Relaxed structures: Fm-3m Cu(100) on Pnma PtGe(001)

10 cells of Cu(100) on 3 of PtGe(001), with [01-3] along [100]; the film is strained by +2.0% and −1.3% in the plane and −0.3% along its normal. The learned potential PET-MAD placed the film on the substrate, for up to three pairs of terminations. DFT then relaxed up to 6 Å on each side of the interface, with the rest of the substrate held and the rest of the film rigid, and the same atoms of each slab alone.

The interface (Cu70Ge24Pt24), relaxed in r2SCAN+rVV10:
118
Lattice="0 5.7568 0 -11.1385 0 0 0 0 38.4" pbc="T T F"
Ge -10.21 4.033 7.647
Ge -6.497 4.033 7.647
Ge -2.784 4.033 7.647
Pt -8.357 5.697 8.386
Pt -4.644 5.697 8.386
Pt -0.931 5.697 8.386
Pt -8.36 2.88 8.899
Pt -4.647 2.88 8.899
Pt -0.934 2.88 8.899
Ge -10.211 1.155 9.495
Ge -6.498 1.155 9.495
Ge -2.785 1.155 9.495
Ge -8.354 4.653 10.658
Ge -4.641 4.653 10.658
Ge -0.929 4.653 10.658
Pt -10.213 2.902 11.298
Pt -6.501 2.902 11.298
Pt -2.788 2.902 11.298
Pt -10.211 0.027 11.954
Pt -6.498 0.027 11.954
Pt -2.785 0.027 11.954
Ge -8.354 1.809 12.603
Ge -4.641 1.809 12.603
Ge -0.928 1.809 12.603
Ge -10.24 4.013 13.711
Ge -6.508 4 13.655
Ge -2.769 3.998 13.696
Pt -8.392 0.032 14.326
Pt -4.638 0.008 14.308
Pt -0.925 0.055 14.402
Pt -8.368 2.906 14.959
Pt -4.659 2.859 14.954
Pt -0.922 2.894 15.044
Ge -6.514 1.073 15.651
Ge -2.816 1.129 15.728
Ge -10.196 1.261 15.761
Ge -4.746 4.566 16.682
Ge -8.235 4.754 16.724
Ge -0.998 4.708 16.819
Pt -6.663 2.943 17.271
Pt -2.58 2.898 17.515
Pt -3.185 0.004 18.04
Pt -10.062 5.716 17.958
Pt -6.297 0.155 18.07
Pt -10.871 2.977 18.205
Ge -8.556 1.894 18.496
Ge -4.7 2.223 18.555
Ge -1.07 0.997 18.74
Cu -8.032 0.017 20.137
Cu -6.797 2.233 20.134
Cu -3.481 3.669 20.11
Cu -5.839 4.491 20.145
Cu -9.1 3.554 20.195
Cu -0.12 4.708 20.223
Cu -10.238 1.27 20.337
Cu -4.643 0.858 20.372
Cu -1.306 2.569 20.431
Cu -2.351 0.058 20.519
Cu -6.365 0.527 22.011
Cu -8.498 1.789 22.002
Cu -5.201 2.856 21.957
Cu -7.426 4.026 21.979
Cu -9.603 5.255 22.026
Cu -0.68 0.664 22.122
Cu -2.985 1.825 22.077
Cu -10.709 2.99 22.092
Cu -4.104 5.101 22.114
Cu -1.831 4.105 22.153
Cu -7.966 0.036 23.824
Cu -2.409 0.065 23.84
Cu -10.154 1.222 23.829
Cu -4.656 1.16 23.794
Cu -6.849 2.317 23.806
Cu -9.052 3.513 23.833
Cu -5.778 4.598 23.819
Cu -0.142 4.671 23.849
Cu -1.276 2.351 23.853
Cu -3.538 3.469 23.864
Cu -6.295 0.614 25.606
Cu -0.726 0.614 25.606
Cu -8.523 1.765 25.606
Cu -2.954 1.765 25.606
Cu -10.751 2.917 25.606
Cu -5.182 2.917 25.606
Cu -7.409 4.068 25.606
Cu -1.84 4.068 25.606
Cu -9.637 5.219 25.606
Cu -4.068 5.219 25.606
Cu -7.967 0.038 27.352
Cu -2.398 0.038 27.352
Cu -10.195 1.19 27.352
Cu -4.625 1.19 27.352
Cu -6.853 2.341 27.352
Cu -1.284 2.341 27.352
Cu -9.081 3.492 27.352
Cu -3.512 3.492 27.352
Cu -5.739 4.644 27.352
Cu -0.17 4.644 27.352
Cu -6.297 0.611 29.124
Cu -0.728 0.611 29.124
Cu -8.525 1.763 29.124
Cu -2.956 1.763 29.124
Cu -10.753 2.914 29.124
Cu -5.184 2.914 29.124
Cu -7.411 4.066 29.124
Cu -1.842 4.066 29.124
Cu -9.639 5.217 29.124
Cu -4.07 5.217 29.124
Cu -7.968 0.035 30.835
Cu -2.398 0.035 30.835
Cu -10.195 1.186 30.835
Cu -4.626 1.186 30.835
Cu -6.854 2.337 30.835
Cu -1.285 2.337 30.835
Cu -9.082 3.489 30.835
Cu -3.512 3.489 30.835
Cu -5.74 4.64 30.835
Cu -0.171 4.64 30.835

The strained slab of Fm-3m Cu(100) alone (Cu70), relaxed in r2SCAN+rVV10:
70
Lattice="0 5.7568 0 -11.1385 0 0 0 0 24" pbc="T T F"
Cu -7.962 0.029 6.744
Cu -2.388 0.029 6.743
Cu -10.189 1.181 6.743
Cu -4.617 1.18 6.743
Cu -6.845 2.332 6.743
Cu -1.277 2.334 6.743
Cu -9.073 3.483 6.744
Cu -3.506 3.484 6.743
Cu -5.734 4.635 6.743
Cu -0.161 4.635 6.743
Cu -6.289 0.606 8.461
Cu -0.72 0.606 8.461
Cu -8.517 1.757 8.462
Cu -2.947 1.757 8.461
Cu -10.745 2.908 8.462
Cu -5.175 2.908 8.462
Cu -7.403 4.059 8.462
Cu -1.834 4.06 8.46
Cu -9.631 5.211 8.462
Cu -4.061 5.211 8.46
Cu -7.96 0.03 10.234
Cu -2.391 0.03 10.233
Cu -10.188 1.182 10.234
Cu -4.618 1.181 10.233
Cu -6.846 2.333 10.234
Cu -1.277 2.333 10.234
Cu -9.074 3.484 10.234
Cu -3.504 3.485 10.233
Cu -5.732 4.636 10.233
Cu -0.164 4.636 10.234
Cu -6.289 0.606 12.001
Cu -0.72 0.606 12.001
Cu -8.517 1.757 12.001
Cu -2.947 1.757 12.001
Cu -10.744 2.909 12.001
Cu -5.175 2.909 12.001
Cu -7.403 4.06 12.001
Cu -1.834 4.06 12.001
Cu -9.63 5.212 12.001
Cu -4.061 5.212 12.001
Cu -7.96 0.031 13.748
Cu -2.391 0.031 13.748
Cu -10.188 1.182 13.748
Cu -4.619 1.182 13.748
Cu -6.847 2.333 13.748
Cu -1.277 2.333 13.748
Cu -9.074 3.485 13.748
Cu -3.505 3.485 13.748
Cu -5.733 4.636 13.748
Cu -0.164 4.636 13.748
Cu -6.291 0.604 15.519
Cu -0.722 0.604 15.519
Cu -8.518 1.755 15.519
Cu -2.949 1.755 15.519
Cu -10.746 2.906 15.519
Cu -5.177 2.906 15.519
Cu -7.405 4.058 15.519
Cu -1.835 4.058 15.519
Cu -9.632 5.209 15.519
Cu -4.063 5.209 15.519
Cu -7.961 0.027 17.23
Cu -2.392 0.027 17.23
Cu -10.189 1.178 17.23
Cu -4.62 1.178 17.23
Cu -6.847 2.33 17.23
Cu -1.278 2.33 17.23
Cu -9.075 3.481 17.23
Cu -3.506 3.481 17.23
Cu -5.734 4.633 17.23
Cu -0.164 4.633 17.23
